Relaxed surfaces of HgGa2Se4 (I-4)

Miller indices refer to the conventional cell with roughly a = 5.7 Å, c = 10.8 Å. A slab's termination, or an adsorbate's site, needn't be the most stable one. Unless it was free, the lattice is the bulk crystal's, which may come from another functional.

A (101) slab (6 Ga, 3 Hg and 12 Se atoms), relaxed in r2SCAN+rVV10 with the first 7 atoms held:
21
Lattice="5.7554 0 0 -2.8777 6.1115 0 0 0 28.039" pbc="T T F"
Se 1.381 5.485 12.147
Hg 2.878 3.401 12.845
Se 1.282 1.365 13.454
Ga 0 5.78 14.114
Se -1.381 3.981 14.964
Ga 0 2.046 15.384
Se 4.474 0.065 15.892
Se 3.909 1.881 6.908
Hg -0.199 0.564 8.224
Se 1.344 4.172 8.37
Ga 2.902 2.439 8.942
Se 1.589 0.625 10.023
Ga 0.011 4.714 10.248
Se -1.3 2.79 10.827
Se 1.316 2.785 17.303
Hg 2.913 0.8 17.85
Se -1.513 4.756 18.489
Ga -0.008 2.995 19.312
Ga 2.528 5.231 19.985
Se 4.331 1.219 20.154
Se 1.398 3.576 21.141

A (100) slab (8 Ga, 4 Hg and 16 Se atoms), relaxed in r2SCAN+rVV10:
28
Lattice="5.7554 0 0 0 10.7832 0 0 0 25.9654" pbc="T T F"
Se 3.895 1.126 6.96
Se 1.443 4.076 7.216
Ga 2.9 2.643 8.434
Hg 5.595 0.721 8.71
Ga 0.34 4.972 9.021
Se 1.35 6.919 9.91
Se 4.354 3.842 10.066
Se 4.266 9.302 10.103
Se 1.613 1.557 10.289
Ga 2.904 10.677 11.493
Hg 2.852 5.467 11.61
Ga 5.725 8.094 11.551
Se 4.231 1.481 12.795
Se 1.604 9.251 12.93
Se 1.274 3.859 13.035
Se 4.402 6.873 13.17
Hg 0.026 0.075 14.355
Ga 2.908 2.703 14.415
Ga 5.729 5.286 14.472
Se 1.265 6.949 15.677
Se 4.368 3.911 15.862
Se 4.28 9.234 15.899
Se 1.527 1.527 16.055
Ga 2.537 10.363 16.945
Hg 3.038 6.113 17.256
Ga 5.733 8.034 17.532
Se 1.435 9.468 18.75
Se 4.738 6.517 19.005

A (101) slab (6 Ga, 3 Hg and 12 Se atoms), relaxed in r2SCAN+rVV10 with the first 9 atoms held:
21
Lattice="5.7554 0 0 -2.8777 6.1115 0 0 0 28.7629" pbc="T T F"
Hg 2.878 3.401 11.538
Se 1.282 1.365 12.147
Ga 0 5.78 12.807
Se -1.381 3.981 13.657
Ga 0 2.046 14.077
Se 4.474 0.065 14.585
Se 1.381 2.775 15.918
Hg 2.878 0.691 16.615
Se -1.596 4.767 17.225
Se 1.543 4.199 7.242
Se 1.407 0.4 8.251
Ga 2.546 2.406 8.314
Ga -0.026 4.764 8.933
Se -1.208 2.694 9.591
Se 1.348 5.459 10.873
Ga -0.013 3.019 17.825
Se 4.352 1.274 18.774
Ga 2.931 5.493 19.177
Se 1.615 3.429 19.651
Hg -0.114 4.729 20.832
Se -2.045 6.073 21.369

A (102) slab (12 Ga, 6 Hg and 24 Se atoms), relaxed in r2SCAN+rVV10 with the first 14 atoms held:
42
Lattice="5.7554 0 0 0 15.7726 0 0 0 24.3594" pbc="T T F"
Se 1.596 3.232 11.005
Se 1.282 11.034 11.083
Ga 2.878 5.272 11.162
Ga 2.878 9.215 11.162
Hg 2.878 13.158 11.162
Se 1.381 15.355 11.172
Se 1.496 7.239 11.387
Se 4.474 9.018 12.972
Se 4.159 1.048 13.051
Hg 0 3.172 13.129
Se 4.259 5.369 13.14
Ga 0 11.058 13.129
Ga 0 15.001 13.129
Se 4.374 13.025 13.355
Se 1.672 11.45 6.702
Se 1.434 7.608 6.767
Se 0.943 3.542 6.97
Se 1.452 15.249 7.211
Ga 2.481 9.447 7.622
Ga 2.638 13.282 7.702
Hg 2.729 2.082 7.844
Hg 0.277 7.187 8.995
Ga 0.033 3.48 9.143
Se 4.162 5.274 9.112
Se 4.569 13.113 9.053
Se 4.225 9.518 9.215
Ga 0.031 15.227 9.154
Se 4.452 1.417 9.547
Se 1.36 6.822 14.86
Se 1.544 14.821 14.962
Ga 2.908 4.866 15.1
Hg 2.832 8.973 15.067
Se 1.453 11.227 15.098
Ga 2.928 1.077 15.18
Se 1.437 3.017 15.348
Ga 5.41 6.828 16.44
Ga 5.516 10.925 16.716
Hg 5.257 14.747 16.767
Se 4.24 4.967 17.076
Se 4.113 1.185 17.171
Se 4.478 8.845 17.29
Se 4.536 12.558 17.904

A (103) slab (8 Ga, 4 Hg and 16 Se atoms), relaxed in r2SCAN+rVV10 with the first 11 atoms held:
28
Lattice="5.7554 0 0 -2.8777 10.1784 0 0 0 25.7936" pbc="T T F"
Ga 2.878 3.271 10.667
Se 1.496 5.158 11.268
Ga 2.878 7.14 11.429
Se 1.282 8.94 11.704
Hg 0 0.83 12.192
Se 4.259 2.984 12.626
Se -1.282 6.597 13.167
Ga 0 8.568 13.716
Se 1.496 0.276 14.317
Ga 2.878 2.258 14.478
Se 1.282 4.058 14.753
Se 1.385 6.417 6.788
Se 4.53 0.019 7.463
Ga 2.466 8.052 7.974
Se 4.233 3.623 8.655
Ga -0.254 1.627 8.793
Hg 0.307 5.644 8.965
Se -1.548 7.808 9.544
Se 1.675 1.227 10.083
Hg 2.896 6.014 15.294
Se 1.445 8.296 15.643
Se 4.366 1.748 16.286
Ga 0.023 3.633 16.819
Ga -0.224 7.66 17.195
Se -1.352 5.596 17.404
Hg 2.085 1.203 18.247
Se 1.376 3.528 18.715
Se -1.138 8.982 18.794
